Relaxed surfaces of Ba2Ir3O10 (C2/m)

Miller indices refer to the conventional cell with roughly a = 18.5 Å, b = 6.1 Å, c = 7.7 Å, beta = 112.5°. A slab's termination, or an adsorbate's site, needn't be the most stable one. Unless it was free, the lattice is the bulk crystal's, which may come from another functional.

A (100) slab (16 Ba, 24 Ir and 80 O atoms), relaxed in r2SCAN with the first 52 atoms held:
120
Lattice="9.7554 0 0 -2.1739 9.513 0 0 0 32.6483" pbc="T T F"
O 3.729 0.935 12.482
O 5.586 3.344 12.526
O 7.52 5.691 12.482
O -0.379 8.101 12.526
Ir 4.196 4.449 13.441
Ir -1.769 9.205 13.441
O 6.117 1.015 13.943
O 7.969 3.343 13.943
O 0.152 5.772 13.943
O 2.005 8.099 13.943
Ba 0.986 3.118 14.033
Ba 4.777 7.875 14.033
O 8.831 0.747 14.344
O 2.866 5.503 14.344
O 1.681 0.461 14.521
O 3.733 3.03 14.514
O 5.472 5.217 14.521
O 7.524 7.787 14.514
Ir 7.432 1.872 15.102
Ir 1.467 6.629 15.102
Ba 4.027 0.698 15.741
Ba 7.817 5.455 15.741
O 6.187 2.857 15.975
O 0.223 7.614 15.975
O 6.979 0.297 16.324
O 8.874 2.675 16.324
O 1.014 5.053 16.324
O 2.91 7.432 16.324
O 1.806 2.493 16.673
O 5.597 7.25 16.673
Ba 3.967 4.652 16.908
Ba -1.998 9.408 16.908
Ir 0.562 3.478 17.547
Ir 4.352 8.234 17.547
O 2.521 0.133 18.128
O 4.26 2.32 18.135
O 6.312 4.89 18.128
O 8.051 7.076 18.135
O -0.837 4.603 18.304
O 2.954 9.36 18.304
Ba 7.007 2.232 18.615
Ba 1.043 6.988 18.615
O 0.024 2.008 18.705
O 1.877 4.335 18.706
O 3.815 6.764 18.705
O 5.668 9.091 18.706
Ir 3.798 0.901 19.208
Ir 7.589 5.658 19.208
O 2.408 2.006 20.123
O 6.199 6.762 20.123
O 4.264 4.415 20.166
O -1.7 9.172 20.166
O 5.948 2.221 7.783
O -0.017 6.977 7.783
O 2.489 0.09 8.096
O 6.28 4.847 8.096
Ba -0.66 4.487 8.655
Ba 3.131 9.244 8.655
Ir 5.733 3.398 9.101
Ir -0.231 8.155 9.101
O -0.341 2.089 9.648
O 3.45 6.846 9.648
O 1.668 4.663 9.669
O 5.459 9.42 9.669
O 4.204 4.2 9.889
O -1.761 8.957 9.889
O 5.201 1.804 10.251
Ba 2.366 2.053 10.3
O 7.02 4.212 10.327
O -0.764 6.561 10.251
Ba 6.157 6.81 10.3
O 1.056 8.968 10.327
Ir 8.899 0.702 10.74
Ir 2.934 5.459 10.74
O 7.519 1.797 11.675
O -0.373 4.206 11.718
O 1.554 6.553 11.675
O 3.418 8.963 11.718
O 0.564 1.156 12.069
Ir 5.586 1.362 12.109
Ir 7.508 3.749 12.133
O 2.775 3.994 12.104
O 4.355 5.912 12.069
Ir -0.379 6.118 12.109
Ir 1.544 8.505 12.133
O 6.565 8.751 12.104
Ir 0.476 1.564 20.538
Ir 2.374 3.971 20.516
O 7.46 4.171 20.541
Ir 4.267 6.321 20.538
Ir 6.164 8.727 20.516
O 1.496 8.927 20.541
O 5.188 1.381 20.583
O -0.777 6.138 20.583
O 8.366 1.143 20.931
O 2.402 5.9 20.931
O 0.469 3.546 20.973
O 4.26 8.303 20.973
Ir -0.903 4.65 21.908
Ir 2.887 9.406 21.908
Ba 5.659 3.337 22.35
O 2.935 3.597 22.32
Ba -0.305 8.093 22.35
O 6.725 8.354 22.32
O 0.994 1.288 22.397
O 4.784 6.044 22.397
O 3.55 0.846 22.763
O 7.34 5.602 22.763
O 6.297 0.703 23.002
O 8.358 3.236 22.976
O 0.333 5.46 23.002
O 2.393 7.992 22.976
Ir 2.428 2.162 23.547
Ir 6.219 6.919 23.547
Ba 8.706 0.927 23.993
Ba 2.742 5.683 23.994
O 3.72 3.018 24.551
O 7.511 7.774 24.551
O 1.233 2.108 24.865
O 5.024 6.865 24.866

A (100) slab (16 Ba, 24 Ir and 80 O atoms), relaxed in r2SCAN with the first 50 atoms held:
120
Lattice="9.7554 0 0 -2.1739 9.513 0 0 0 32.2992" pbc="T T F"
O 8.382 1.133 12.482
O 0.483 3.542 12.526
O 2.417 5.889 12.482
O 4.274 8.299 12.526
Ir -0.907 4.647 13.441
Ir 2.884 9.403 13.441
O 1.014 1.213 13.943
O 2.866 3.54 13.943
O 4.805 5.97 13.943
O 6.657 8.297 13.943
Ba 5.639 3.316 14.033
Ba -0.326 8.073 14.033
O 3.728 0.945 14.344
O 7.519 5.701 14.344
O 6.334 0.658 14.521
O 8.386 3.228 14.514
O 0.369 5.415 14.521
O 2.421 7.985 14.514
Ir 2.329 2.07 15.102
Ir 6.12 6.827 15.102
Ba 8.679 0.896 15.741
Ba 2.715 5.653 15.741
O 1.085 3.055 15.975
O 4.875 7.812 15.975
O 1.876 0.495 16.324
O 3.772 2.873 16.324
O 5.667 5.251 16.324
O 7.562 7.629 16.324
O 6.459 2.691 16.673
O 0.494 7.447 16.673
Ba 4.829 0.093 16.908
Ba 8.619 4.85 16.908
Ir 5.214 3.676 17.547
Ir -0.75 8.432 17.547
O 7.174 0.331 18.128
O 8.913 2.518 18.135
O 1.209 5.087 18.128
O 2.948 7.274 18.135
O 0.025 0.045 18.304
O 3.815 4.801 18.304
Ba 1.904 2.43 18.615
Ba 5.695 7.186 18.615
O 4.677 2.205 18.705
O 6.53 4.533 18.706
O -1.288 6.962 18.705
O 0.565 9.289 18.706
Ir 8.451 1.099 19.208
Ir 2.486 5.856 19.208
O 7.06 2.204 20.123
O 1.096 6.96 20.123
O 7.021 0.198 8.024
O 8.983 2.673 8.027
O 1.056 4.954 8.024
O 3.019 7.429 8.027
O 1.849 2.445 8.297
O 5.641 7.203 8.297
Ba 3.863 4.737 8.563
Ba -2.102 9.494 8.563
Ir 0.552 3.485 8.972
Ir 4.344 8.242 8.972
O 2.482 0.09 9.805
O 4.29 2.365 9.809
O 6.273 4.847 9.805
O 8.081 7.122 9.81
O -0.844 4.607 9.867
O 2.946 9.363 9.867
Ba 7.044 2.196 10.128
Ba 1.08 6.953 10.128
O 0.03 1.984 10.316
O 1.901 4.329 10.315
O 3.821 6.741 10.315
O 5.692 9.086 10.315
Ir 3.815 0.884 10.726
Ir 7.606 5.641 10.726
O 2.412 2.002 11.694
O 6.203 6.759 11.694
O 4.273 4.41 11.791
O -1.692 9.166 11.791
O 5.211 1.348 12.101
Ir 0.487 1.573 12.108
Ir 2.403 3.976 12.108
O 7.464 4.173 12.097
O -0.754 6.104 12.101
Ir 4.278 6.329 12.108
Ir 6.193 8.733 12.108
O 1.499 8.93 12.097
O -0.833 4.635 20.199
O 2.958 9.391 20.199
Ir 5.11 1.8 20.496
Ir 7.043 4.174 20.531
Ir -0.855 6.557 20.496
Ir 1.079 8.93 20.53
O 0.113 1.568 20.57
O 2.324 4.452 20.626
O 3.903 6.324 20.57
O 6.114 9.208 20.626
O 3.24 1.333 20.907
O 5.1 3.77 20.876
O 7.031 6.09 20.907
O -0.864 8.526 20.876
Ir 0.047 0.103 21.943
Ir 3.838 4.859 21.943
Ba 0.641 3.418 22.319
Ba 4.432 8.174 22.319
O 5.457 1.669 22.364
O 7.577 3.559 22.352
O -0.507 6.425 22.364
O 1.613 8.315 22.352
O 1.47 0.795 22.916
O 5.261 5.552 22.916
O 3.326 3.454 23.024
O 7.116 8.21 23.024
O 8.88 1.367 23.194
O 2.915 6.123 23.193
Ir 7.102 1.869 23.263
Ir 1.137 6.627 23.263
Ba 3.615 1.028 23.914
Ba 7.406 5.784 23.914
O 6.463 0.59 24.399
O 0.5 5.348 24.401

A (001) slab (16 Ba, 24 Ir and 80 O atoms), relaxed in r2SCAN with the first 40 atoms held:
120
Lattice="9.6172 0 0 3.8298 11.546 0 0 0 29.8798" pbc="T T F"
O 1.045 2.858 12.715
O 2.023 5.738 12.653
O 2.96 8.631 12.715
O 3.938 11.511 12.653
O 3.984 1.891 13.26
O 7.356 3.949 13.329
O 5.899 7.664 13.26
O 9.271 9.722 13.329
Ba 4.674 4.862 13.394
Ba 6.589 10.635 13.394
Ba 6.732 0.958 13.557
Ba 8.647 6.731 13.557
O 8.938 1.955 14.637
O 9.813 4.609 14.643
O 10.853 7.728 14.637
O 11.728 10.382 14.643
Ir 10.509 2.906 14.706
Ir 12.424 8.679 14.706
O 1.962 1.241 14.939
O 2.742 3.609 14.941
O 3.877 7.014 14.939
O 4.657 9.382 14.941
O 4.508 0.242 15.237
Ir 3.812 1.944 15.173
O 5.383 2.895 15.243
O 6.423 6.015 15.237
Ir 5.727 7.717 15.173
O 7.298 8.668 15.243
Ba 7.589 3.892 16.323
Ba 9.504 9.665 16.323
Ba 1.945 5.762 16.485
Ba 3.86 11.535 16.485
O 6.965 0.902 16.551
O 10.337 2.959 16.62
O 8.88 6.675 16.551
O 12.252 8.732 16.62
O 3.659 1.992 17.164
O 4.596 4.885 17.227
O 5.574 7.765 17.164
O 6.511 10.658 17.227
O 2.95 3.753 7.516
O 4.865 9.526 7.516
O 9.81 4.282 8.059
O 11.725 10.055 8.059
O 1.463 1.364 8.219
O 3.378 7.137 8.219
Ir 1.516 3.128 8.267
Ir 3.431 8.901 8.268
Ba 4.709 4.859 9.354
Ba 6.624 10.632 9.354
Ba 6.892 0.688 9.507
O 4.265 1.773 9.502
Ba 8.806 6.461 9.506
O 6.18 7.546 9.502
O 7.373 4.046 9.674
O 9.288 9.819 9.674
O 10.491 2.937 10.164
O 11.471 5.768 10.166
O 12.406 8.71 10.164
O 13.385 11.541 10.166
O 2.378 0.807 11.283
Ir 4.049 1.873 11.315
O 3.26 3.685 11.255
O 4.293 6.58 11.283
Ir 5.963 7.646 11.315
O 5.175 9.458 11.255
Ir 0.514 1.412 11.414
O 5.662 3.122 11.444
Ir 1.468 4.336 11.444
Ir 2.429 7.185 11.414
O 7.577 8.895 11.444
Ir 3.383 10.109 11.444
O 5.087 0.167 11.503
O 8.24 2.041 11.453
Ir 7.563 3.868 11.505
O 9.243 4.882 11.543
O 7.002 5.94 11.503
O 10.155 7.814 11.453
Ir 9.478 9.641 11.505
O 11.158 10.655 11.543
O 6.993 5.742 18.336
O 8.908 11.515 18.336
Ir 3.236 0.514 18.436
Ir 6.759 0.982 18.375
O 8.659 1.728 18.436
O 6.081 2.809 18.427
O 9.234 4.683 18.377
Ir 5.151 6.287 18.436
Ir 8.673 6.755 18.375
O 10.574 7.501 18.436
O 7.996 8.582 18.427
O 11.149 10.456 18.377
Ir 4.19 3.438 18.466
Ir 6.105 9.211 18.466
O 1.444 1.165 18.625
Ir 10.273 2.977 18.565
O 2.326 4.044 18.597
O 3.359 6.938 18.625
Ir 12.188 8.75 18.565
O 4.241 9.816 18.597
O 3.83 1.913 19.716
O 4.766 4.855 19.713
O 5.745 7.686 19.716
O 6.681 10.628 19.713
O 6.948 0.804 20.206
O 8.863 6.577 20.206
O 10.056 3.078 20.378
Ba 7.43 4.163 20.373
O 11.971 8.851 20.378
Ba 9.345 9.935 20.373
Ba 11.527 5.764 20.526
Ba 13.442 11.537 20.526
Ir 3.188 1.723 21.612
Ir 5.103 7.495 21.612
O 3.241 3.486 21.66
O 5.156 9.259 21.661
O 4.512 0.568 21.821
O 6.426 6.341 21.821
O 1.754 1.098 22.363
O 3.669 6.87 22.364

A (11-1) slab (16 Ba, 24 Ir and 80 O atoms, net moment 2.3 μB), relaxed in r2SCAN with the first 67 atoms held:
120
Lattice="9.6172 0 0 4.7041 8.5496 0 0 0 35.2335" pbc="T T F"
Ba 5.548 6.384 12.357
O 2.593 0.006 12.452
O 5.05 1.462 12.654
O 6.64 3.637 12.863
O 8.231 5.812 13.071
O 10.687 7.268 13.273
Ba 7.732 0.89 13.369
Ir 4.863 2.977 13.629
O 9.144 3.278 13.593
O 11.537 4.688 13.621
Ir 10.966 2.81 14.064
O 13.234 6.947 14.265
O 0.767 1.004 14.511
O 3.2 2.393 14.457
O 4.858 4.587 14.726
Ir 11.384 6.355 14.711
Ba 8.463 8.246 14.816
O 6.257 6.79 15.024
O 5.683 1.999 15.24
O 9.813 5.758 15.455
Ba 7.606 4.303 15.663
Ir 4.686 6.194 15.769
O 11.212 7.961 15.753
O 8.166 1.606 16.023
O 10.599 2.995 15.968
O 12.453 5.602 16.215
Ir 10.017 1.189 16.416
Ir 6.502 1.022 16.85
O 2.221 0.721 16.887
O 4.533 7.861 16.858
Ba 3.633 3.109 17.111
O 5.383 5.28 17.206
O 7.839 6.736 17.408
O 4.725 0.362 17.617
O 6.316 2.537 17.825
O 8.772 3.993 18.027
Ba 10.522 6.165 18.123
O 7.229 0.003 18.347
O 9.622 1.413 18.375
Ir 7.653 8.251 18.384
Ir 13.755 8.084 18.818
O 11.319 3.672 19.019
O 5.989 7.667 19.211
O 3.556 6.278 19.265
O 2.943 1.312 19.48
Ir 9.469 3.08 19.465
Ba 6.549 4.97 19.57
O 4.342 3.515 19.778
O 8.472 7.274 19.994
O 7.898 2.483 20.209
Ba 5.692 1.028 20.417
Ir 2.771 2.918 20.523
O 9.297 4.686 20.507
O 13.388 8.27 20.722
O 10.955 6.88 20.777
O 10.538 2.327 20.969
Ir 12.807 6.463 21.17
O 2.618 4.585 21.612
O 5.011 5.995 21.641
Ir 9.292 6.297 21.604
Ba 6.423 8.383 21.865
O 3.468 2.005 21.961
O 5.924 3.461 22.162
O 7.515 5.636 22.371
O 9.105 7.811 22.579
O 6.858 0.718 22.781
Ba 8.607 2.89 22.877
O 6.893 6.534 7.306
O 7.931 2.049 8.504
O 11.039 6.506 8.596
Ba 9.722 4.037 8.786
O 13.423 7.97 8.939
Ir 6.545 6.395 8.963
Ir 12.673 6.238 9.3
O 10.48 1.573 9.475
O 4.98 5.517 9.482
O 2.637 4.323 9.713
Ir 8.616 1.048 9.899
O 3.509 1.443 10.241
Ba 5.703 2.914 10.183
O 7.449 5.068 10.231
O 7.092 7.649 10.195
O 6.987 0.563 10.656
Ir 1.927 0.936 11.004
O 8.5 2.727 10.954
Ba 9.633 7.591 11.016
O 10.078 4.935 11.226
O 12.536 6.285 11.196
O 9.697 0.298 11.422
Ir 11.942 4.465 11.659
O 1.735 2.603 12.088
O 4.163 4.017 12.108
Ir 8.43 4.29 12.102
Ir 5.752 4.991 23.144
O 10.011 5.251 23.116
O 12.394 6.685 23.135
Ir 11.853 4.82 23.59
O 9.406 0.347 23.743
O 4.099 4.368 24.038
O 1.705 2.936 24.114
Ba 4.599 1.61 24.207
O 5.749 6.521 24.32
Ir 12.245 8.391 24.257
O 7.048 4.193 24.513
O 2.482 0.176 24.64
O 10.655 7.839 24.98
O 7.396 1.532 25.183
Ba 8.516 6.352 25.246
Ir 5.537 8.21 25.327
O 11.409 4.991 25.494
O 13.302 7.622 25.71
Ir 10.816 3.098 25.9
O 9.088 3.711 25.92
O 10.159 1.301 26.205
Ir 7.048 3.163 26.155
O 5.291 2.72 26.479
Ba 4.293 5.205 26.672
O 6.159 7.306 26.783
O 2.407 3.054 27.164
O 6.998 4.571 27.254

A (111) slab (16 Ba, 24 Ir and 80 O atoms, net moment 0.2 μB), relaxed in r2SCAN with the first 69 atoms held:
120
Lattice="9.6172 0 0 0.8743 9.7161 0 0 0 33.9045" pbc="T T F"
O 1.953 3.25 12.241
Ir 5.072 4.823 12.173
Ir 1.557 5.214 12.426
O 1.037 0.524 12.602
O 1.191 7.115 12.636
Ba 3.842 8.257 12.76
O 3.677 1.235 12.911
O 3.408 5.512 12.914
Ir 8.803 0.838 13.273
O 5.259 3.556 13.455
O 5.892 6.197 13.461
O 6.525 8.838 13.467
Ir 2.106 1.84 13.648
O 7.233 1.444 14.01
O 8.375 6.883 14.007
Ba 7.941 4.138 14.161
O 0.256 2.155 14.319
O 0.976 5.28 14.285
Ir 10.226 7.181 14.496
Ir 6.711 7.572 14.748
O 9.831 9.145 14.68
O 2.802 3.059 14.838
O 2.278 0.49 15.006
O 2.43 7.546 15.051
Ba 5.026 1.348 15.477
Ba 3.968 5.309 15.628
O 4.934 8.187 15.552
O 6.716 6.167 16.099
O 7.438 8.827 16.054
O 6.192 3.598 16.267
O 9.655 7.228 16.425
Ir 3.157 8.801 16.356
Ir 9.26 9.192 16.609
O 8.019 1.377 16.819
O 8.739 4.502 16.785
Ba 1.053 2.519 16.943
O 1.762 5.213 17.095
O 1.494 9.49 17.098
Ir 6.889 4.817 17.456
O 3.103 0.46 17.644
O 3.736 3.101 17.65
O 3.344 7.535 17.638
Ir 9.808 5.819 17.832
O 5.586 1.145 18.19
O 5.318 5.422 18.193
Ba 6.026 8.117 18.344
O 7.958 6.133 18.503
O 8.678 9.258 18.468
Ir 7.437 1.444 18.679
Ir 3.922 1.834 18.932
O 7.042 3.407 18.863
O 0.887 7.038 19.021
O 9.258 1.808 19.234
O 9.98 4.468 19.189
O 2.145 2.449 19.736
Ba 3.111 5.326 19.66
Ba 2.053 9.288 19.811
O 4.649 3.089 20.237
O 3.927 0.429 20.282
O 4.277 7.576 20.45
Ir 0.368 3.063 20.54
O 6.866 1.49 20.608
Ir 6.47 3.454 20.792
O 6.104 5.356 21.003
O 6.824 8.481 20.969
Ba 8.755 6.497 21.127
O 8.322 3.753 21.281
O 9.464 9.191 21.278
Ir 4.974 8.795 21.639
O 4.924 1.777 7.163
O 1.472 6.226 7.34
Ir 3.76 1.224 8.297
O 4.428 9.106 8.277
O 3.773 6.343 8.414
O 3.225 3.158 8.517
Ba 5.713 4.369 8.561
O 6.354 7.125 8.603
Ir 1.897 6.539 8.954
O 8.261 4.962 9.361
O 7.558 2.386 9.536
Ir 4.832 7.61 9.478
O 0.604 2.981 9.809
O 10.092 7.226 9.768
O 2.766 1.333 9.927
Ba 0.261 0.273 10.066
O 2.982 7.804 10.194
Ir 2.497 3.229 10.28
Ir 8.529 3.621 10.54
O 2.219 5.202 10.54
O 5.199 6.135 10.733
O 5.62 8.79 10.681
O 4.372 3.527 10.843
Ba 7.804 7.036 11.303
Ba 5.878 1.358 11.541
O 6.939 4.226 11.561
O 9.414 4.87 11.819
O 8.678 2.177 11.922
O 8.982 9.358 12.013
O 1.383 4.385 21.607
O 0.526 1.837 21.894
Ir 7.008 0.063 22.027
O 1.654 6.892 22.1
Ba 3.23 2.406 22.421
O 3.4 9.497 22.389
O 5.797 3.525 22.638
O 5.203 0.33 22.697
Ir 5.331 5.519 22.756
O 5.152 7.453 22.946
O 3.545 5.068 23.053
O 8.463 8.235 23.278
O 7.779 1.063 23.375
Ir 1.639 5.628 23.442
Ba 1.322 9.071 23.619
O 9.284 5.843 23.69
Ba 8.496 3.356 23.834
O 6.877 5.539 23.9
O 1.482 3.983 24.192
Ir 7.852 7.031 24.545
O 1.978 6.807 24.762
O 7.443 7.632 26.075
